Relaxed structures: amorphous Si54La40Sr6 oxide

A learned potential made each cell by melting and quenching, and DFT then relaxed it at 0 K.

A cell of the glass, with its volume free (La14O61Si19Sr2), relaxed in r2SCAN+rVV10:
96
Lattice="11.0953 0 0 0 11.0953 0 0 0 11.0953" pbc="T T T"
O 10.753 3.18 0.154
O 0.317 0.579 0.339
O 11 7.383 0.342
O 8.891 1.429 0.489
La 2.247 2.386 0.544
O 1.738 9.178 0.961
O 6.544 6.177 1.399
La 4.158 9.407 1.362
O 6.318 2.866 1.532
La 8.501 3.605 1.459
O 3.713 4.567 1.456
Si 1.008 7.812 1.451
O 6.08 0.097 1.642
O 2.035 6.615 1.741
La 9.096 7.627 1.819
O 8.993 9.951 1.817
Si 5.746 1.557 2.259
O 1.3 4.225 2.29
O 6.59 8.687 2.32
O 4.089 1.776 2.439
Si 2.611 5.256 2.409
O 9.966 5.376 2.486
Si 5.948 7.242 2.552
O 4.384 7.338 2.552
La 11.076 10.695 2.597
O 1.673 1.233 2.656
O 0.174 8.215 2.806
Si 11.07 4.486 3.229
O 10.441 2.939 3.365
Sr 5.283 4.21 3.44
Si 3.04 0.962 3.477
O 3.462 10.472 3.476
O 7.684 4.065 3.724
O 6.293 1.464 3.775
La 7.33 10.553 3.792
O 3.067 5.152 3.947
O 6.597 6.585 3.928
O 9.33 0.754 4.111
O 8.673 8.276 4.296
Si 10 2.083 4.684
O 0.396 4.986 4.685
Si 7.757 7.146 4.929
O 2.942 1.429 5.012
O 0.687 10.224 5.006
Si 8.142 4.328 5.197
Sr 0.001 7.48 5.236
O 8.719 5.879 5.405
O 9.181 3.146 5.646
O 4.617 3.623 5.734
La 2.261 3.845 5.727
O 0.073 1.642 5.768
O 5.53 9.713 5.884
La 3.133 10.099 5.914
Si 0.261 0.044 6.274
O 6.993 7.578 6.293
O 7.023 4.413 6.419
O 2.107 7.972 6.432
O 6.701 1.879 6.64
Si 5.829 3.204 6.673
O 9.882 10.716 6.86
Si 6.398 8.967 6.982
O 1.622 5.447 7.335
O 9.586 8.011 7.33
O 1.375 10.959 7.428
O 7.639 9.849 7.538
Si 2.079 6.957 7.704
Si 9.234 9.514 7.8
La 8.625 2.231 7.997
La 8.093 6.167 8.097
O 5.364 3.453 8.253
O 3.656 6.841 8.277
O 5.772 8.314 8.324
O 9.4 4.476 8.416
O 4.53 0.906 8.512
O 3.51 9.505 8.669
O 1.191 7.517 8.949
Si 4.349 8.101 9.079
O 10.312 1.432 9.248
Si 5.373 2.136 9.281
O 9.58 9.797 9.349
Si 4.07 10.842 9.546
O 6.888 1.663 9.578
La 0.893 9.868 9.735
O 6.396 5.817 9.763
La 0.076 5.318 9.955
O 2.022 4.316 10.232
La 4.146 5.087 10.284
O 5.294 10.246 10.39
O 2.843 0.144 10.505
O 4.433 2.653 10.485
O 4.295 7.692 10.618
Si 10.325 1.65 10.844
O 7.665 7.972 10.838
La 7.639 10.522 10.927
Si 7.235 6.429 10.989
O 8.63 5.578 11.078

A cell of the glass, with its volume free (La14O61Si19Sr2), relaxed in r2SCAN+rVV10:
96
Lattice="11.0971 0 0 0 11.0971 0 0 0 11.0971" pbc="T T T"
O 4.4 7.125 0.042
O 10.083 6.333 0.251
O 10.916 3.001 0.445
O 7.521 0.603 0.685
Si 10.777 1.448 0.889
Si 2.514 1.006 1.019
O 0.457 8.425 0.978
La 8.049 2.923 1.081
O 8.793 8.48 1.17
Si 10.186 7.643 1.305
O 5.661 3.174 1.42
O 0.989 0.66 1.477
O 3.356 10.753 1.458
Si 4.374 6.953 1.627
Sr 0.866 4.88 1.824
O 3.051 2.281 1.854
O 9.665 1.386 2.046
O 5.752 7.725 2.114
O 4.606 5.419 2.279
O 3.054 7.362 2.44
Si 5.8 4.32 2.554
O 7.304 4.906 2.58
La 1.668 9.297 2.62
La 8.315 10.541 2.623
O 10.392 6.827 2.706
La 4.691 1.009 3.094
O 5.91 10.131 3.186
O 7.196 1.846 3.279
O 10.548 9.852 3.339
Si 6.098 8.552 3.518
O 7.652 8.333 3.86
O 5.499 3.677 4.046
La 8.706 6.159 4.116
O 10.241 4.324 4.33
O 1.674 4.933 4.322
Si 6.596 2.504 4.643
O 2.964 10.855 4.63
La 3.498 6.231 4.702
O 5.075 8.059 4.669
Si 10.343 10.28 4.863
O 1.866 8.069 4.978
O 0.4 0.325 5.195
O 8.945 10.965 5.184
O 5.598 1.373 5.28
Si 0.372 4.834 5.294
Si 1.934 0.341 5.726
Sr 9.903 2.266 5.704
O 7.61 2.986 5.77
O 11.02 6.389 5.753
O 10.486 8.916 5.775
Si 0.628 7.826 5.968
O 2.354 1.86 6.102
O 7.957 6.711 6.294
La 4.588 9.734 6.36
O 5.436 5.756 6.527
O 0.368 3.935 6.626
O 4.504 3.352 6.935
O 2.946 5.67 6.995
O 6.621 10.358 7.135
O 1.883 10.551 7.112
Si 3.378 2.192 7.338
Si 6.833 6.169 7.316
Si 4.314 4.92 7.44
La 8.339 8.927 7.398
O 1.004 8.157 7.526
La 6.611 1.567 7.592
O 4.206 0.843 7.699
O 7.183 4.722 8.008
O 10.15 1.739 8.192
O 3.988 8.734 8.233
Si 1.056 9.646 8.238
O 6.654 7.367 8.38
O 10.611 10.247 8.378
O 2.626 2.892 8.557
La 0.525 3.671 9.031
O 4.505 5.106 9.013
Si 9.897 0.466 9.122
O 8.294 0.001 9.212
O 0.488 6.134 9.152
O 9.431 4.923 9.269
La 2.731 6.893 9.298
O 9.199 7.631 9.256
Si 7.882 4.373 9.429
O 1.803 9.481 9.621
O 7.861 2.794 9.686
Si 10.108 6.39 9.699
O 5.831 0.979 9.792
La 4.025 10.387 9.843
Si 7.038 0.054 10.365
O 6.395 9.67 10.453
O 10.398 0.591 10.642
O 2.755 1.265 10.558
La 3.943 3.463 10.695
O 7.259 5.104 10.723
O 2.215 4.774 10.83
La 7.061 7.467 10.804

A cell of the glass, with its volume free (La14O61Si19Sr2), relaxed in r2SCAN+rVV10:
96
Lattice="11.1507 0 0 0 11.1507 0 0 0 11.1507" pbc="T T T"
O 9.273 10.016 0.031
Si 9.251 8.37 0.097
O 10.749 7.668 0.162
La 2.137 8.031 0.152
Si 10.171 2.787 0.345
O 4.774 7.733 0.349
O 3.214 5.023 0.588
O 0.307 1.787 0.781
O 10.407 4.323 0.844
O 8.878 2.05 0.945
O 2.744 9.961 1.128
O 4.307 0.963 1.183
O 8.462 7.897 1.439
Sr 7.325 3.861 1.45
La 7.985 0.059 1.896
Si 3.952 10.632 1.939
Si 3.581 4.4 2.022
O 2.634 3.059 2.196
O 5.491 10.14 2.188
O 5.097 3.922 2.304
O 1.46 7.183 2.255
La 10.251 6.424 2.408
La 6.239 7.964 2.547
La 0.991 1.051 2.952
O 7.961 5.695 2.999
O 10.228 10.735 2.98
O 3.834 8.228 3.076
O 3.319 5.562 3.172
O 3.249 0.067 3.304
O 7.11 1.907 3.335
Si 2.711 7.089 3.257
O 8.022 9.566 3.684
La 4.641 2.025 3.78
O 10.333 8.17 4.058
Si 9.607 9.638 4.064
O 9.226 3.273 4.153
O 10.945 5.249 4.422
O 5.953 6.507 4.435
O 0.616 2.716 4.484
Si 7.276 5.588 4.456
Si 7.77 2.688 4.607
O 6.788 4.042 4.795
O 2.379 7.199 4.845
Si 10.599 3.749 4.932
O 1.326 0.239 5.232
La 3.183 9.619 5.243
O 3.411 3.228 5.311
O 4.705 0.41 5.561
La 4.051 5.43 5.584
O 8.331 6.069 5.617
O 9.957 10.298 5.551
O 7.816 1.918 5.982
La 0.316 7.015 5.972
Si 0.259 10.602 6.234
O 4.782 8.52 6.367
O 1.041 9.203 6.493
La 1.696 2.286 6.607
O 10.556 3.571 6.567
Si 4.802 0.518 7.149
Si 8.345 6.707 7.118
O 2.218 5.744 7.195
O 7.3 7.958 7.191
O 5.368 6.103 7.347
Si 5.667 7.676 7.363
O 0.157 0.508 7.465
O 4.31 2.044 7.608
O 9.835 7.055 7.563
O 3.386 10.857 7.618
O 6.134 0.173 7.909
La 8.749 2.371 7.965
O 7.925 5.489 8.129
O 6.175 3.644 8.471
Si 2.582 5.522 8.737
O 8.965 0.357 8.814
Si 4.714 3.045 8.788
O 3.49 4.117 8.83
O 5.497 8.173 8.957
La 7.392 9.956 9.241
Si 2.829 10.964 9.18
Si 6.947 4.869 9.265
O 2.102 1.273 9.391
O 3.429 6.734 9.458
O 1.291 5.226 9.641
O 1.777 9.813 9.592
Sr 10.046 5.691 9.742
La 10.947 0.17 9.875
O 10.425 2.712 9.855
O 8.468 7.86 9.936
O 4.233 10.911 10.02
O 5.891 5.765 10.091
Si 4.945 7.087 10.063
O 4.749 2.368 10.267
O 7.982 4.201 10.27
Si 5.055 0.859 10.888
La 1.985 3.241 10.919
O 6.589 0.436 10.985

A cell of the glass, with its volume free (La14O61Si19Sr2), relaxed in r2SCAN+rVV10:
96
Lattice="11.1996 0 0 0 11.1996 0 0 0 11.1996" pbc="T T T"
O 4.039 9.477 0.098
O 7.512 1.962 0.33
O 7.857 6.172 0.35
O 2.455 3.521 0.608
O 11.137 4.977 0.557
Si 6.388 5.602 0.603
O 8.422 10.602 0.618
La 9.077 4.023 0.72
O 5.748 0.141 0.983
Si 7.39 0.535 1.061
Si 2.761 1.987 1.066
Si 4.672 10.18 1.408
O 6.568 4.257 1.576
O 5.504 6.595 1.609
O 1.31 9.342 1.606
La 10.735 0.117 1.693
La 0.835 6.987 1.676
O 1.495 1.396 1.828
O 9.914 7.938 1.83
O 4.142 2.155 1.99
O 9.957 2.243 2.024
O 5.614 9.163 2.237
O 3.49 10.547 2.507
Sr 0.801 3.613 2.631
O 7.636 0.735 2.699
Si 6.034 7.699 2.679
O 7.592 7.623 2.933
Si 1.954 9.869 2.996
Si 9.117 8.127 3.238
O 9.87 4.641 3.362
O 9.005 9.775 3.354
La 5.164 4.543 3.488
O 0.91 10.803 3.753
O 1.505 6.162 3.929
O 2.414 8.599 3.943
Si 8.145 10.993 3.945
La 8.397 2.959 3.966
O 5.245 7.23 4.022
La 4.418 1.094 4.105
O 3.184 3.579 4.079
O 5.979 2.611 4.25
O 9.713 7.54 4.588
O 6.705 10.575 4.604
O 7.203 5.092 4.764
O 9.089 0.687 4.873
Si 1.975 7.358 4.951
O 0.841 3.44 5.293
O 2.479 1.439 5.424
Si 2.407 3.059 5.378
La 10.589 5.395 5.396
Si 4.925 7.546 5.587
O 3.409 7.033 5.769
O 0.827 7.587 6.04
O 5.189 9.08 6.003
O 9.316 3.089 6.096
Si 6.596 9.936 6.123
La 11.072 1.382 6.242
Si 7.069 5.42 6.321
O 5.927 6.639 6.49
O 7.915 9.196 6.531
O 3.198 3.547 6.742
O 6.165 0.078 6.974
O 8.502 5.865 7.033
O 6.437 4.239 7.21
La 10.114 8.528 7.157
O 3.842 1.07 7.842
O 0.136 10.661 7.761
O 10.837 5.071 7.929
Si 3.049 2.519 8.033
La 7.93 2.601 7.974
Si 5.267 0.402 8.293
O 1.511 2.111 8.302
Sr 4.592 5.459 8.335
O 9.689 1.253 8.391
Si 9.405 5.548 8.474
O 2.267 6.074 8.573
O 4.756 10.212 8.965
Si 10.283 11.081 9.009
O 9.509 7.051 9.07
O 9.305 9.809 9.079
O 6.099 1.435 9.161
O 3.68 3.384 9.225
O 1.557 8.692 9.242
O 8.741 4.366 9.38
O 4.027 7.734 9.378
Si 2.386 7.36 9.54
La 2.089 10.902 9.461
La 1.289 4.453 9.887
Si 4.918 8.933 10.001
O 6.392 8.537 10.336
O 11.146 0.111 10.378
O 5.547 5.08 10.548
La 8.595 8.374 10.853
O 3.246 1.088 10.989
La 5.249 2.721 11.035
O 2.077 6.714 11.004

A cell of the glass, with its volume free (La14O62Si19Sr3), relaxed in r2SCAN+rVV10:
98
Lattice="11.178 0 0 0 11.178 0 0 0 11.178" pbc="T T T"
O 3.642 0.165 0.037
O 9.085 2.984 0.069
O 4.391 3.566 0.224
Si 10.566 2.409 0.28
Si 0.905 8.499 0.345
O 10.332 0.8 0.598
La 6.575 2.699 0.731
O 8.519 6.915 0.715
O 7.633 0.522 0.83
O 6.815 5.013 0.849
O 3.643 6.044 0.797
O 2.41 8.977 0.788
Sr 7.085 9.247 0.838
La 2.664 2.351 1.098
La 10.789 5.543 1.101
Si 2.976 10.453 1.197
O 0.358 3.089 1.366
Si 9.052 0.451 1.567
O 0.014 8.338 1.684
O 1.873 0.214 1.924
O 9.17 10.045 2.002
O 4.122 10.019 2.316
O 1.401 5.531 2.648
O 4.793 1.439 2.686
O 9.372 4.418 2.727
La 3.596 7.101 2.712
O 9.152 1.534 2.83
Si 10.205 9.015 2.827
La 7.659 6.098 2.92
O 6.389 8.327 3.016
O 7.079 3.278 3.101
O 2.844 3.336 3.192
Si 4.429 0.057 3.43
Si 8.683 3.093 3.37
O 9.476 7.73 3.472
Si 1.73 4.395 3.76
O 10.959 10.008 3.82
La 0.883 0.802 4.026
O 5.339 5.845 4.122
O 5.673 10.618 4.316
O 3.163 0.176 4.432
O 0.597 3.446 4.41
Si 6.453 9.148 4.415
La 4.936 3.341 4.515
O 2.327 7.894 4.521
O 8.938 2.994 4.937
O 2.554 5.309 4.9
O 7.868 9.538 5.037
O 7.572 6.541 5.26
O 5.482 8.204 5.441
Si 5.96 6.583 5.469
Sr 7.804 0.839 5.575
Si 1.892 6.692 5.553
O 0.314 6.391 5.829
La 9.382 7.917 6.029
O 6.27 2.64 6.125
O 0.885 10.695 6.138
La 10.482 3.91 6.311
La 3.047 9.6 6.29
O 3.669 3.227 6.603
O 9.999 1.268 6.724
O 1.266 1.919 6.848
O 5.542 5.913 6.85
O 2.508 7.182 6.988
Si 0.239 0.627 7.102
O 3.552 0.631 7.281
Si 2.85 2.076 7.317
O 9.616 6.023 7.611
O 7.679 8.401 7.777
O 7.295 11.144 7.782
La 5.885 3.793 8.006
O 10.849 8.686 8.035
O 0.931 4.272 8.144
O 8.649 3.742 8.2
O 4.097 9.321 8.265
La 0.724 6.594 8.538
O 0.135 0.085 8.634
Si 7.641 9.784 8.581
La 5.364 7.519 8.704
Si 9.03 5.17 8.879
O 2.697 2.428 8.952
Sr 8.719 1.535 9.127
Si 10.671 9.842 9.127
La 4.909 0.183 9.156
Si 1.456 3.424 9.383
O 4.345 5.374 9.403
O 9.074 10.096 9.412
O 7.591 5.713 9.52
O 6.293 2.127 9.605
O 6.486 9.691 9.727
O 10.202 5.303 9.984
O 0.296 2.484 10.059
O 0.26 9.574 10.52
O 2.105 4.381 10.565
Si 3.723 4.945 10.817
O 0.996 7.063 10.852
O 6.101 7.314 10.931
Si 7.274 6.228 11.074

A cell of the glass, with its volume free (La14O61Si19Sr2), relaxed in r2SCAN+rVV10:
96
Lattice="11.2328 0 0 0 11.2328 0 0 0 11.2328" pbc="T T T"
O 3.07 9.058 0.076
O 0.982 1.713 0.219
O 5.263 7.641 0.179
La 0.499 7.069 0.331
Si 9.444 9.352 0.434
O 2.75 6.53 0.504
O 3.728 0.615 0.723
Si 3.752 7.784 0.734
O 2.531 3.649 0.871
O 6.823 3.942 0.923
O 9.011 10.818 0.981
O 9.035 8.08 1.329
O 9.827 3.84 1.581
La 10.384 1.269 1.75
La 6.753 7.665 1.962
O 1.091 11.005 2.04
O 5.225 5.604 2.238
Si 6.505 4.61 2.334
O 0.417 5.641 2.317
La 2.792 1.629 2.424
O 3.885 7.851 2.409
O 1.084 8.25 2.426
La 2.901 5.371 2.609
Si 10.879 4.299 2.769
O 7.624 5.683 2.935
O 0.608 2.984 3.015
Si 1.368 9.719 2.966
O 6.33 3.527 3.621
O 5.676 9.237 3.601
O 2.912 9.965 3.591
O 3.659 3.51 3.653
Si 4.119 8.845 3.685
O 4.742 1.235 3.912
O 10.002 0.689 3.952
O 10.088 4.532 4.138
Si 4.982 2.769 4.236
O 0.43 9.847 4.325
La 11.11 7.229 4.729
O 2.086 6.26 4.839
Si 10.25 10.594 4.813
O 9.115 9.491 4.963
O 3.894 8.094 5.123
La 8.001 4.987 5.257
Sr 11.005 2.557 5.39
Si 3.273 6.736 5.826
La 6.71 9.754 5.79
O 5.017 3.11 5.86
O 4.496 5.635 5.913
O 10.841 0.011 6.236
O 9.879 6.08 6.19
O 7.043 7.299 6.248
O 8.817 2.935 6.306
O 7.104 0.822 6.41
O 0.815 8.236 6.627
Sr 2.225 10.443 6.623
Si 4.249 4.276 6.785
O 2.639 4.132 6.942
O 4.734 10.314 6.987
O 2.513 1.609 7.182
Si 8.1 1.821 7.208
O 2.917 6.997 7.392
O 0.316 3.299 7.623
La 4.97 1.311 7.695
O 7.651 5.132 7.698
Si 7.182 6.697 7.744
Si 1.879 2.956 7.844
Si 10.436 11.08 7.818
Si 1.552 7.766 7.998
O 9.824 9.598 8.041
O 9.203 0.887 8.071
O 4.863 3.941 8.213
La 10.215 5.234 8.218
O 7.14 9.635 8.217
O 7.26 2.364 8.488
O 8.544 7.365 8.501
O 0.495 0.124 8.66
O 2.255 9.049 8.708
Si 8.51 8.961 8.722
O 5.949 6.838 8.764
O 0.665 6.844 9.011
La 4.792 8.913 9.138
O 3.838 0.053 9.449
O 2.22 3.047 9.457
La 6.468 4.291 9.834
La 7.766 0.621 10.257
O 5.618 1.785 10.309
O 8.963 4.86 10.322
O 8.518 9.337 10.298
La 1.69 10.763 10.551
O 0.16 4.133 10.747
Si 4.759 0.473 10.75
O 5.876 10.519 10.84
O 9.337 2.248 10.937
Si 1.535 3.156 10.935
Si 9.789 3.781 11.165
O 10.995 9.27 11.191
